Relaxed structures from a DFT study of these cases:
- trihydrido(trimethylamine)aluminium adsorbed on bare Ru(0001)
- the reaction AlH3(NMe3) → AlH2(NMe3)* + H* (AlH3(NMe3) = trihydrido(trimethylamine)aluminium) on bare Ru(0001)

They can include metastable forms and reference structures, such as a clean host or a free molecule. Learned potentials proposed many of the starting structures, and made any amorphous part.

A slab (AlC3H12NRu64), relaxed in r2SCAN+rVV10 with the first 32 atoms held:
81
Lattice="10.788 0 0 -5.394 9.3427 0 0 0 25" pbc="T T F"
Ru 0 1.557 6
Ru 2.697 1.557 6
Ru 5.394 1.557 6
Ru 8.091 1.557 6
Ru -1.348 3.893 6
Ru 1.348 3.893 6
Ru 4.045 3.893 6
Ru 6.743 3.893 6
Ru -2.697 6.228 6
Ru 0 6.228 6
Ru 2.697 6.228 6
Ru 5.394 6.228 6
Ru -4.045 8.564 6
Ru -1.348 8.564 6
Ru 1.348 8.564 6
Ru 4.045 8.564 6
Ru 1.348 0.779 8.126
Ru 4.045 0.779 8.126
Ru 6.743 0.779 8.126
Ru 9.44 0.779 8.126
Ru 0 3.114 8.126
Ru 2.697 3.114 8.126
Ru 5.394 3.114 8.126
Ru 8.091 3.114 8.126
Ru -1.348 5.45 8.126
Ru 1.348 5.45 8.126
Ru 4.045 5.45 8.126
Ru 6.743 5.45 8.126
Ru -2.697 7.786 8.126
Ru 0 7.786 8.126
Ru 2.697 7.786 8.126
Ru 5.394 7.786 8.126
Ru -0.002 1.559 10.241
Ru 2.699 1.566 10.243
Ru 8.085 1.567 10.244
Ru -1.36 3.893 10.243
Ru 1.355 3.894 10.243
Ru -0.002 6.226 10.245
Ru -4.052 8.558 10.243
Ru -1.354 8.568 10.245
Ru 1.35 8.567 10.244
Ru 4.048 8.558 10.243
Ru 5.391 1.553 10.266
Ru 4.045 3.896 10.26
Ru 6.74 3.894 10.26
Ru -2.695 6.233 10.267
Ru 2.69 6.233 10.266
Ru 5.391 6.227 10.26
Ru 4.065 0.785 12.299
Ru 6.715 0.786 12.299
Ru 2.729 3.137 12.299
Ru 5.391 3.107 12.304
Ru 8.052 3.136 12.301
Ru -1.367 5.471 12.298
Ru 1.36 5.469 12.299
Ru 4.035 5.457 12.304
Ru 6.746 5.457 12.304
Ru 5.391 7.746 12.299
Ru -2.693 7.765 12.299
Ru -0.004 7.788 12.302
Ru 2.686 7.765 12.299
Ru 1.433 0.73 12.367
Ru 9.346 0.729 12.367
Ru -0.003 3.22 12.368
H 1.61 0.63 14.048
H 9.17 0.626 14.047
H -0.001 3.421 14.049
Al -0.005 1.558 14.132
N -0.007 1.555 16.11
H 2.092 1.743 16.218
H 8.681 1.744 16.208
H -1.22 3.279 16.214
H 1.206 3.279 16.218
H -4.514 8.986 16.212
H 4.501 8.985 16.208
C -0.008 0.151 16.589
C -1.224 2.256 16.59
C 1.207 2.256 16.595
H -0.01 0.135 17.682
H -1.239 2.26 17.683
H 1.217 2.262 17.688

A slab (AlC3H12NRu64), relaxed in r2SCAN+rVV10 with the first 32 atoms held:
81
Lattice="10.788 0 0 -5.394 9.3427 0 0 0 25" pbc="T T F"
Ru 0 1.557 6
Ru 2.697 1.557 6
Ru 5.394 1.557 6
Ru 8.091 1.557 6
Ru -1.348 3.893 6
Ru 1.348 3.893 6
Ru 4.045 3.893 6
Ru 6.743 3.893 6
Ru -2.697 6.228 6
Ru 0 6.228 6
Ru 2.697 6.228 6
Ru 5.394 6.228 6
Ru -4.045 8.564 6
Ru -1.348 8.564 6
Ru 1.348 8.564 6
Ru 4.045 8.564 6
Ru 1.348 0.779 8.126
Ru 4.045 0.779 8.126
Ru 6.743 0.779 8.126
Ru 9.44 0.779 8.126
Ru 0 3.114 8.126
Ru 2.697 3.114 8.126
Ru 5.394 3.114 8.126
Ru 8.091 3.114 8.126
Ru -1.348 5.45 8.126
Ru 1.348 5.45 8.126
Ru 4.045 5.45 8.126
Ru 6.743 5.45 8.126
Ru -2.697 7.786 8.126
Ru 0 7.786 8.126
Ru 2.697 7.786 8.126
Ru 5.394 7.786 8.126
Ru -0.009 1.555 10.243
Ru 2.702 1.554 10.243
Ru -1.364 3.902 10.228
Ru 1.346 3.902 10.243
Ru 4.057 3.902 10.229
Ru -4.048 8.549 10.229
Ru 5.383 1.557 10.254
Ru 8.098 1.557 10.255
Ru 6.74 3.887 10.265
Ru -2.693 6.233 10.265
Ru 0.003 6.223 10.255
Ru 2.689 6.224 10.254
Ru 5.385 6.233 10.265
Ru -1.354 8.574 10.255
Ru 1.347 8.565 10.253
Ru 4.046 8.573 10.255
Ru 4.079 0.758 12.305
Ru 6.739 0.788 12.304
Ru 9.398 0.76 12.306
Ru 5.416 3.113 12.298
Ru 8.063 3.111 12.298
Ru -1.36 5.475 12.298
Ru 1.345 5.494 12.306
Ru 4.053 5.474 12.298
Ru 6.738 5.453 12.302
Ru -2.686 7.768 12.298
Ru -0.01 7.785 12.304
Ru 2.699 7.785 12.303
Ru 5.378 7.766 12.298
Ru 1.344 0.698 12.359
Ru -0.076 3.158 12.361
Ru 2.764 3.159 12.359
H 1.336 0.492 14.046
H -0.247 3.26 14.05
H 2.939 3.266 14.047
Al 1.348 2.336 14.153
N 1.351 2.333 16.127
H 0.123 0.619 16.224
H 2.549 0.598 16.227
H 3.449 2.126 16.22
H -0.75 2.162 16.234
H 2.254 4.237 16.236
H 0.481 4.253 16.229
C 0.13 1.639 16.607
C 2.562 1.621 16.603
C 1.362 3.736 16.61
H 0.121 1.626 17.701
H 2.579 1.615 17.697
H 1.357 3.749 17.703

A slab (AlC3H12NRu64), relaxed in r2SCAN+rVV10 with the first 32 atoms held:
81
Lattice="10.788 0 0 -5.394 9.3427 0 0 0 25" pbc="T T F"
Ru 0 1.557 6
Ru 2.697 1.557 6
Ru 5.394 1.557 6
Ru 8.091 1.557 6
Ru -1.348 3.893 6
Ru 1.348 3.893 6
Ru 4.045 3.893 6
Ru 6.743 3.893 6
Ru -2.697 6.228 6
Ru 0 6.228 6
Ru 2.697 6.228 6
Ru 5.394 6.228 6
Ru -4.045 8.564 6
Ru -1.348 8.564 6
Ru 1.348 8.564 6
Ru 4.045 8.564 6
Ru 1.348 0.779 8.126
Ru 4.045 0.779 8.126
Ru 6.743 0.779 8.126
Ru 9.44 0.779 8.126
Ru 0 3.114 8.126
Ru 2.697 3.114 8.126
Ru 5.394 3.114 8.126
Ru 8.091 3.114 8.126
Ru -1.348 5.45 8.126
Ru 1.348 5.45 8.126
Ru 4.045 5.45 8.126
Ru 6.743 5.45 8.126
Ru -2.697 7.786 8.126
Ru 0 7.786 8.126
Ru 2.697 7.786 8.126
Ru 5.394 7.786 8.126
Ru -0.002 1.56 10.256
Ru 2.695 1.559 10.259
Ru 5.392 1.558 10.257
Ru 8.089 1.559 10.26
Ru -1.35 3.893 10.252
Ru 1.345 3.893 10.252
Ru 4.042 3.894 10.254
Ru 6.741 3.893 10.254
Ru -2.699 6.232 10.253
Ru -0.002 6.231 10.253
Ru 2.694 6.231 10.253
Ru 5.391 6.232 10.258
Ru -4.048 8.565 10.254
Ru -1.352 8.565 10.251
Ru 1.347 8.566 10.251
Ru 4.043 8.565 10.255
Ru 1.359 0.785 12.318
Ru 4.051 0.777 12.301
Ru 6.73 0.779 12.303
Ru 9.423 0.783 12.319
Ru -0.003 3.134 12.298
Ru 2.695 3.123 12.302
Ru 5.392 3.115 12.305
Ru 8.085 3.123 12.302
Ru 1.345 5.448 12.304
Ru -1.352 5.451 12.303
Ru 4.04 5.454 12.303
Ru 6.741 5.453 12.303
Ru -2.696 7.78 12.301
Ru -0.003 7.791 12.304
Ru 2.688 7.779 12.301
Ru 5.391 7.764 12.305
H 1.306 0.499 14.512
H 9.576 0.473 14.514
H 5.464 7.833 15.071
C 1.257 0.833 15.576
C 9.631 0.827 15.571
H 1.241 1.921 15.613
H 9.654 1.915 15.59
H 2.143 0.45 16.08
H 8.746 0.459 16.089
C 5.449 8.156 16.124
N 0.051 0.286 16.2
H -4.455 7.773 16.631
H 4.554 7.768 16.609
H 0.038 2.458 17.964
Al 0.042 0.874 18.195
H 1.415 0.192 18.645
H 9.459 0.182 18.635

A slab (AlC3H12NRu64), relaxed in r2SCAN+rVV10 with the first 32 atoms held:
81
Lattice="10.788 0 0 -5.394 9.3427 0 0 0 25" pbc="T T F"
Ru 0 1.557 6
Ru 2.697 1.557 6
Ru 5.394 1.557 6
Ru 8.091 1.557 6
Ru -1.348 3.893 6
Ru 1.348 3.893 6
Ru 4.045 3.893 6
Ru 6.743 3.893 6
Ru -2.697 6.228 6
Ru 0 6.228 6
Ru 2.697 6.228 6
Ru 5.394 6.228 6
Ru -4.045 8.564 6
Ru -1.348 8.564 6
Ru 1.348 8.564 6
Ru 4.045 8.564 6
Ru 1.348 0.779 8.126
Ru 4.045 0.779 8.126
Ru 6.743 0.779 8.126
Ru 9.44 0.779 8.126
Ru 0 3.114 8.126
Ru 2.697 3.114 8.126
Ru 5.394 3.114 8.126
Ru 8.091 3.114 8.126
Ru -1.348 5.45 8.126
Ru 1.348 5.45 8.126
Ru 4.045 5.45 8.126
Ru 6.743 5.45 8.126
Ru -2.697 7.786 8.126
Ru 0 7.786 8.126
Ru 2.697 7.786 8.126
Ru 5.394 7.786 8.126
Ru 0 1.557 10.256
Ru 2.692 1.558 10.254
Ru 5.393 1.557 10.254
Ru 8.088 1.56 10.256
Ru -1.351 3.894 10.255
Ru 1.346 3.895 10.258
Ru 4.042 3.893 10.255
Ru 6.743 3.893 10.257
Ru -2.698 6.229 10.253
Ru -0.003 6.23 10.251
Ru 2.694 6.23 10.255
Ru 5.392 6.232 10.255
Ru -4.048 8.568 10.253
Ru -1.35 8.565 10.253
Ru 1.347 8.566 10.251
Ru 4.044 8.565 10.258
Ru 1.365 0.77 12.304
Ru 4.04 0.781 12.303
Ru 6.731 0.782 12.302
Ru 9.427 0.772 12.32
Ru 0 3.129 12.319
Ru 2.704 3.119 12.301
Ru 5.392 3.113 12.304
Ru 8.071 3.128 12.299
Ru -1.355 5.457 12.302
Ru 1.348 5.46 12.301
Ru 4.04 5.454 12.304
Ru 6.743 5.453 12.303
Ru -2.701 7.788 12.303
Ru -0.001 7.788 12.305
Ru 2.688 7.779 12.3
Ru 5.396 7.775 12.3
H 9.723 0.656 14.472
H 0.196 2.848 14.512
H 1.269 0.753 15.1
C 9.414 0.882 15.523
H 8.481 1.443 15.519
C -0.166 2.972 15.56
H -1.119 3.498 15.558
H 3.884 9.27 16.031
C 0.957 0.915 16.144
H 0.583 3.551 16.099
N -0.319 1.654 16.18
H -4.565 9.296 16.637
H 1.72 1.492 16.665
H 8.527 2.732 17.879
Al -0.894 1.948 18.158
H 9.795 0.417 18.604
H 0.367 2.801 18.644

A slab (AlC3H12NRu64), relaxed in r2SCAN+rVV10 with the first 32 atoms held:
81
Lattice="10.788 0 0 -5.394 9.3427 0 0 0 25" pbc="T T F"
Ru 0 1.557 6
Ru 2.697 1.557 6
Ru 5.394 1.557 6
Ru 8.091 1.557 6
Ru -1.348 3.893 6
Ru 1.348 3.893 6
Ru 4.045 3.893 6
Ru 6.743 3.893 6
Ru -2.697 6.228 6
Ru 0 6.228 6
Ru 2.697 6.228 6
Ru 5.394 6.228 6
Ru -4.045 8.564 6
Ru -1.348 8.564 6
Ru 1.348 8.564 6
Ru 4.045 8.564 6
Ru 1.348 0.779 8.126
Ru 4.045 0.779 8.126
Ru 6.743 0.779 8.126
Ru 9.44 0.779 8.126
Ru 0 3.114 8.126
Ru 2.697 3.114 8.126
Ru 5.394 3.114 8.126
Ru 8.091 3.114 8.126
Ru -1.348 5.45 8.126
Ru 1.348 5.45 8.126
Ru 4.045 5.45 8.126
Ru 6.743 5.45 8.126
Ru -2.697 7.786 8.126
Ru 0 7.786 8.126
Ru 2.697 7.786 8.126
Ru 5.394 7.786 8.126
Ru -0.002 1.542 10.229
Ru -1.358 3.891 10.243
Ru 1.353 3.89 10.242
Ru -2.713 6.238 10.228
Ru -0.003 6.238 10.243
Ru 2.709 6.238 10.229
Ru 2.692 1.567 10.255
Ru 5.392 1.558 10.253
Ru 8.091 1.566 10.255
Ru 4.034 3.893 10.255
Ru 6.749 3.893 10.255
Ru 5.392 6.223 10.265
Ru -4.042 8.569 10.266
Ru -1.345 8.558 10.255
Ru 1.341 8.56 10.255
Ru 4.037 8.569 10.265
Ru 1.36 0.761 12.298
Ru 4.035 0.779 12.303
Ru 6.743 0.778 12.302
Ru 9.422 0.76 12.298
Ru 2.73 3.096 12.305
Ru 5.388 3.123 12.304
Ru 8.05 3.095 12.305
Ru 4.067 5.449 12.298
Ru 6.715 5.447 12.297
Ru -2.708 7.811 12.298
Ru -0.005 7.831 12.306
Ru 2.705 7.81 12.298
Ru 5.39 7.788 12.303
Ru -0.007 3.034 12.357
Ru -1.425 5.494 12.363
Ru 1.415 5.496 12.359
H -0.022 2.825 14.043
H 1.586 5.614 14.046
H -1.595 5.59 14.056
Al 0.001 4.669 14.154
N 0.017 4.654 16.127
H -1.156 2.903 16.225
H 1.274 2.959 16.191
H -2.077 4.418 16.236
H 2.121 4.517 16.226
H 0.866 6.582 16.239
H -0.907 6.546 16.256
C -1.181 3.923 16.609
C 1.251 3.973 16.592
C -0.007 6.053 16.621
H -1.189 3.909 17.702
H 1.264 3.942 17.685
H 0.005 6.057 17.713

A slab (AlC3H12NRu64), relaxed in r2SCAN+rVV10 with the first 32 atoms held:
81
Lattice="10.788 0 0 -5.394 9.3427 0 0 0 25" pbc="T T F"
Ru 0 1.557 6
Ru 2.697 1.557 6
Ru 5.394 1.557 6
Ru 8.091 1.557 6
Ru -1.348 3.893 6
Ru 1.348 3.893 6
Ru 4.045 3.893 6
Ru 6.743 3.893 6
Ru -2.697 6.228 6
Ru 0 6.228 6
Ru 2.697 6.228 6
Ru 5.394 6.228 6
Ru -4.045 8.564 6
Ru -1.348 8.564 6
Ru 1.348 8.564 6
Ru 4.045 8.564 6
Ru 1.348 0.779 8.126
Ru 4.045 0.779 8.126
Ru 6.743 0.779 8.126
Ru 9.44 0.779 8.126
Ru 0 3.114 8.126
Ru 2.697 3.114 8.126
Ru 5.394 3.114 8.126
Ru 8.091 3.114 8.126
Ru -1.348 5.45 8.126
Ru 1.348 5.45 8.126
Ru 4.045 5.45 8.126
Ru 6.743 5.45 8.126
Ru -2.697 7.786 8.126
Ru 0 7.786 8.126
Ru 2.697 7.786 8.126
Ru 5.394 7.786 8.126
Ru -0.003 1.557 10.252
Ru 2.693 1.558 10.254
Ru 5.393 1.557 10.254
Ru 8.09 1.557 10.252
Ru -1.351 3.895 10.253
Ru 1.346 3.896 10.253
Ru 4.043 3.897 10.258
Ru 6.741 3.896 10.254
Ru -2.7 6.229 10.251
Ru -0.002 6.23 10.251
Ru 2.695 6.229 10.254
Ru 5.391 6.229 10.254
Ru -4.047 8.566 10.259
Ru -1.351 8.565 10.257
Ru 1.346 8.566 10.26
Ru 4.044 8.567 10.256
Ru 1.35 0.789 12.301
Ru 4.042 0.779 12.305
Ru 6.736 0.789 12.301
Ru 9.435 0.801 12.296
Ru -0.004 3.113 12.303
Ru 2.691 3.119 12.303
Ru 5.393 3.119 12.303
Ru 8.088 3.113 12.303
Ru 1.341 5.443 12.301
Ru 4.042 5.427 12.302
Ru 6.743 5.444 12.301
Ru -1.352 5.455 12.305
Ru -2.69 7.786 12.301
Ru -0.014 7.786 12.302
Ru 2.68 7.788 12.32
Ru 5.404 7.789 12.32
H 2.798 7.461 14.493
H 5.322 7.496 14.494
H 4.09 5.581 15.308
H 2.838 9.028 15.393
H 5.217 9.069 15.376
C 2.843 7.944 15.5
C 5.257 7.988 15.495
H 1.963 7.617 16.055
H 6.15 7.704 16.053
N 4.06 7.509 16.19
C 4.087 6.038 16.308
H 4.985 5.74 16.847
H 3.208 5.707 16.858
H 9.42 0.561 17.631
Al 4.047 8.367 18.081
H 2.683 7.735 18.621
H 5.428 7.773 18.623
